Relaxed structures: Fm-3m Pt(100) on Fm-3m Th(100)

8 cells of Pt(100) on 5 of Th(100), with [010] along [01-3]; the film is strained by +0.9% and +0.9% in the plane and −1.4% along its normal. The learned potential PET-MAD placed the film on the substrate, for up to three pairs of terminations. DFT then relaxed up to 6 Å on each side of the interface, with the rest of the substrate held and the rest of the film rigid, and the same atoms of each slab alone.

The interface (Pt48Th25), relaxed in r2SCAN+rVV10:
73
Lattice="3.551 7.102 0 -7.102 3.551 0 0 0 35.84" pbc="T T F"
Th 0.003 0.007 7.093
Th -3.548 3.558 7.093
Th 0.003 3.558 7.093
Th -3.548 7.109 7.093
Th 0.003 7.109 7.093
Th -1.775 1.78 9.411
Th -5.326 5.331 9.411
Th -1.775 5.331 9.411
Th 1.776 5.331 9.411
Th -1.775 8.882 9.411
Th 0 0 11.762
Th -3.551 3.551 11.762
Th 0 3.551 11.762
Th -3.551 7.102 11.762
Th 0 7.102 11.762
Th -1.804 1.755 14.221
Th -5.291 5.34 14.247
Th -1.777 5.333 14.209
Th 1.811 5.338 14.255
Th -1.836 8.918 14.268
Th 0.179 3.523 16.773
Th -0.187 6.932 16.788
Th -3.455 3.449 16.891
Th -0.26 0.201 16.972
Th -3.529 7.314 17.011
Pt 1.546 5.453 18.665
Pt -1.294 4.701 18.809
Pt 0.706 8.261 18.977
Pt -0.359 2.054 19.106
Pt -4.845 6.274 19.086
Pt -1.871 7.295 19.17
Pt -2.843 9.8 19.167
Pt -3.864 3.746 19.426
Pt 0.595 3.781 21.032
Pt -0.162 6.338 21.026
Pt 2.381 7.211 21.03
Pt -1.998 2.842 21.15
Pt -2.87 5.555 21.111
Pt -3.881 8.119 21.054
Pt -5.7 4.633 21.156
Pt -1.118 8.972 21.184
Pt -0.275 1.944 23.049
Pt -3.822 3.734 23.02
Pt -1.136 4.624 23.042
Pt 1.518 5.481 23.031
Pt -4.715 6.386 23.032
Pt -2.035 7.258 23.042
Pt 0.649 8.131 23.048
Pt -2.945 9.908 23.033
Pt -2.039 2.828 24.939
Pt 0.625 3.716 24.939
Pt -5.59 4.604 24.939
Pt -2.926 5.491 24.939
Pt -0.263 6.379 24.939
Pt 2.4 7.267 24.939
Pt -3.814 8.155 24.939
Pt -1.151 9.042 24.939
Pt -0.262 1.94 26.872
Pt -3.813 3.715 26.872
Pt -1.15 4.603 26.872
Pt 1.514 5.491 26.872
Pt -4.701 6.378 26.872
Pt -2.038 7.266 26.872
Pt 0.626 8.154 26.872
Pt -2.925 9.93 26.872
Pt -2.038 2.83 28.756
Pt 0.625 3.717 28.756
Pt -5.589 4.605 28.756
Pt -2.926 5.493 28.756
Pt -0.263 6.38 28.756
Pt 2.401 7.268 28.756
Pt -3.814 8.156 28.756
Pt -1.151 9.044 28.756

The strained slab of Fm-3m Pt(100) alone (Pt48), relaxed in r2SCAN+rVV10:
48
Lattice="3.551 7.102 0 -7.102 3.551 0 0 0 23.04" pbc="T T F"
Pt -0.264 1.948 6.786
Pt -3.815 3.724 6.786
Pt -1.152 4.612 6.786
Pt 1.511 5.499 6.786
Pt -4.703 6.387 6.786
Pt -2.04 7.275 6.786
Pt 0.624 8.163 6.786
Pt -2.928 9.938 6.786
Pt -2.04 2.836 8.65
Pt 0.623 3.723 8.65
Pt -5.591 4.611 8.65
Pt -2.928 5.499 8.65
Pt -0.264 6.387 8.65
Pt 2.399 7.275 8.65
Pt -3.815 8.162 8.65
Pt -1.152 9.05 8.65
Pt -0.265 1.948 10.56
Pt -3.816 3.723 10.56
Pt -1.152 4.611 10.56
Pt 1.511 5.499 10.56
Pt -4.703 6.386 10.56
Pt -2.04 7.274 10.56
Pt 0.623 8.162 10.56
Pt -2.928 9.937 10.56
Pt -2.04 2.835 12.484
Pt 0.623 3.723 12.484
Pt -5.591 4.611 12.484
Pt -2.928 5.499 12.484
Pt -0.265 6.386 12.484
Pt 2.399 7.274 12.484
Pt -3.816 8.162 12.484
Pt -1.152 9.05 12.484
Pt -0.264 1.947 14.418
Pt -3.815 3.723 14.418
Pt -1.151 4.61 14.418
Pt 1.512 5.498 14.418
Pt -4.702 6.386 14.418
Pt -2.039 7.274 14.418
Pt 0.624 8.161 14.418
Pt -2.927 9.937 14.418
Pt -2.04 2.837 16.302
Pt 0.624 3.725 16.302
Pt -5.591 4.612 16.302
Pt -2.928 5.5 16.302
Pt -0.264 6.388 16.302
Pt 2.399 7.276 16.302
Pt -3.815 8.163 16.302
Pt -1.152 9.051 16.302
